Relaxed structures: P4/nmm ZrSiS(001) on Pnma Ni2Si(100)

2 cells of ZrSiS(001) on 1 of Ni2Si(100), with [100] along [010]; the film is strained by +4.3% and −1.3% in the plane and −0.9% along its normal. The learned potential PET-MAD placed the film on the substrate, for up to three pairs of terminations. DFT then relaxed up to 6 Å on each side of the interface, with the rest of the substrate held and the rest of the film rigid, and the same atoms of each slab alone.

The interface (20 Ni, 8 S, 18 Si and 8 Zr atoms), relaxed in r2SCAN+rVV10:
54
Lattice="3.698 0 0 0 6.9961 0 0 0 40.32" pbc="T T F"
Ni 0.924 0.457 6.616
Si 0.925 2.733 6.701
Si 2.773 6.284 7.081
Ni 2.773 3.982 7.211
Ni 2.773 1.614 7.773
Ni 0.925 5.438 8.173
Si 0.926 0.747 8.934
Ni 0.925 3.05 8.973
Si 2.775 4.261 9.48
Ni 2.774 6.555 9.559
Ni 2.773 1.965 10.267
Ni 0.924 4.97 10.671
Ni 0.924 0.415 11.243
Si 0.925 2.7 11.45
Si 2.774 6.198 11.853
Ni 2.774 3.917 12.04
Ni 2.774 1.405 12.714
Ni 0.928 5.573 13.101
Ni 0.92 3.064 13.68
Si 0.927 0.807 14.01
Si 2.767 4.239 14.354
Ni 2.777 6.541 14.546
Ni 2.778 2.03 15.16
Ni 0.916 4.982 15.482
Ni 0.932 0.419 16.224
Si 0.922 2.691 16.713
Ni 2.759 3.946 16.763
Si 2.762 6.256 16.882
Ni 2.784 1.499 17.588
Ni 0.893 5.255 17.84
S 3.504 1.634 19.626
S 3.62 5.135 19.723
Zr 1.726 3.379 20.52
Zr 1.72 6.884 20.515
Si 1.715 1.635 22.689
Si 3.575 3.383 22.669
Si 1.727 5.136 22.69
Si 3.573 6.886 22.667
Zr 3.57 1.637 24.856
Zr 3.57 5.135 24.856
S 1.721 3.386 25.718
S 1.721 6.884 25.718
S 3.569 1.637 27.686
S 3.569 5.135 27.686
Zr 1.72 3.385 28.547
Zr 1.72 6.883 28.547
Si 1.72 1.636 30.707
Si 3.568 3.387 30.687
Si 1.72 5.134 30.707
Si 3.568 6.885 30.687
Zr 3.573 1.639 32.848
Zr 3.573 5.137 32.848
S 1.723 3.388 33.771
S 1.723 6.886 33.771

The strained slab of P4/nmm ZrSiS(001) alone (8 S, 8 Si and 8 Zr atoms), relaxed in r2SCAN+rVV10:
24
Lattice="3.698 0 0 0 6.9961 0 0 0 28" pbc="T T F"
S 3.576 1.632 6.882
S 3.576 5.13 6.882
Zr 1.727 3.381 7.818
Zr 1.727 6.879 7.818
Si 1.727 1.632 9.988
Si 3.576 3.382 9.969
Si 1.727 5.13 9.988
Si 3.576 6.88 9.969
Zr 3.576 1.632 12.159
Zr 3.576 5.13 12.159
S 1.727 3.381 13.021
S 1.727 6.88 13.021
S 3.576 1.632 14.989
S 3.576 5.13 14.989
Zr 1.727 3.381 15.851
Zr 1.727 6.879 15.851
Si 1.727 1.631 18.011
Si 3.575 3.382 17.99
Si 1.727 5.129 18.011
Si 3.575 6.88 17.99
Zr 3.58 1.634 20.152
Zr 3.58 5.132 20.152
S 1.73 3.384 21.075
S 1.73 6.882 21.075

The interface (20 Ni, 8 S, 18 Si and 8 Zr atoms), relaxed in r2SCAN+rVV10:
54
Lattice="3.698 0 0 0 6.9961 0 0 0 40.32" pbc="T T F"
Ni 0.925 4.843 6.581
Ni 0.927 0.346 7.2
Si 0.927 2.627 7.234
Si 2.776 6.073 7.285
Ni 2.775 3.864 7.891
Ni 2.775 1.465 8.358
Ni 0.927 5.466 8.882
Ni 0.925 3.023 9.524
Si 0.927 0.732 9.561
Si 2.775 4.254 10.124
Ni 2.775 6.543 10.21
Ni 2.772 1.973 10.855
Ni 0.924 4.97 11.297
Ni 0.925 0.418 11.876
Si 0.925 2.7 12.062
Si 2.774 6.198 12.466
Ni 2.774 3.917 12.652
Ni 2.774 1.451 13.291
Ni 0.925 5.52 13.726
Ni 0.925 3.081 14.336
Si 0.925 0.794 14.473
Si 2.774 4.263 14.979
Ni 2.774 6.551 15.033
Ni 2.774 2.024 15.724
Ni 0.925 4.976 16.236
Ni 0.925 0.419 16.686
Si 0.925 2.652 17
Si 2.774 6.178 17.291
Ni 2.774 3.892 17.529
Ni 2.775 1.418 18.157
S 2.777 3.287 19.677
S 2.777 6.782 19.701
Zr 0.928 1.538 20.59
Zr 0.929 5.007 20.605
Si 2.777 1.526 22.737
Si 2.778 5.027 22.72
Si 0.928 3.273 22.754
Si 0.928 6.78 22.75
Zr 2.778 3.278 24.916
Zr 2.778 6.777 24.916
S 0.928 1.53 25.779
S 0.928 5.028 25.779
S 2.777 3.278 27.746
S 2.777 6.776 27.746
Zr 0.928 1.529 28.608
Zr 0.928 5.027 28.608
Si 2.776 1.53 30.748
Si 2.776 5.028 30.748
Si 0.928 3.277 30.768
Si 0.928 6.776 30.768
Zr 2.781 3.28 32.909
Zr 2.781 6.778 32.909
S 0.931 1.532 33.832
S 0.931 5.03 33.832

The interface (20 Ni, 8 S, 18 Si and 8 Zr atoms), relaxed in r2SCAN+rVV10:
54
Lattice="3.698 0 0 0 6.9961 0 0 0 40.96" pbc="T T F"
Ni 2.776 1.722 6.761
Ni 0.926 4.984 7.046
Si 0.926 2.739 7.597
Si 2.776 6.193 7.691
Ni 0.926 0.436 7.81
Ni 2.776 3.917 8.301
Ni 2.775 1.501 9.078
Ni 0.927 5.511 9.402
Ni 0.925 3.04 9.963
Si 0.926 0.74 10.189
Si 2.775 4.264 10.57
Ni 2.775 6.542 10.823
Ni 2.772 2.028 11.446
Ni 0.925 4.943 11.832
Ni 0.925 0.418 12.462
Si 0.925 2.7 12.648
Si 2.774 6.177 13.053
Ni 2.774 3.906 13.289
Ni 2.774 1.434 13.864
Ni 0.925 5.499 14.294
Ni 0.925 3.068 14.929
Si 0.925 0.767 15.057
Si 2.774 4.24 15.603
Ni 2.774 6.533 15.611
Ni 2.774 1.965 16.319
Ni 0.925 5.071 16.825
Ni 0.925 0.481 17.299
Si 0.925 2.745 17.414
Si 2.774 6.234 17.895
Ni 2.775 3.888 18.041
S 2.766 3.213 20.146
S 2.766 6.674 20.154
Zr 0.917 1.453 21.011
Zr 0.916 4.903 21.058
Si 2.765 1.43 23.159
Si 0.917 3.18 23.196
Si 2.765 4.933 23.178
Si 0.917 6.683 23.189
Zr 2.766 3.183 25.357
Zr 2.766 6.681 25.357
S 0.916 1.434 26.219
S 0.916 4.933 26.219
S 2.765 3.183 28.186
S 2.765 6.681 28.186
Zr 0.916 1.434 29.048
Zr 0.916 4.932 29.048
Si 2.764 1.435 31.188
Si 0.916 3.182 31.208
Si 2.764 4.933 31.188
Si 0.916 6.681 31.208
Zr 2.769 3.185 33.349
Zr 2.769 6.683 33.349
S 0.919 1.437 34.272
S 0.919 4.935 34.272
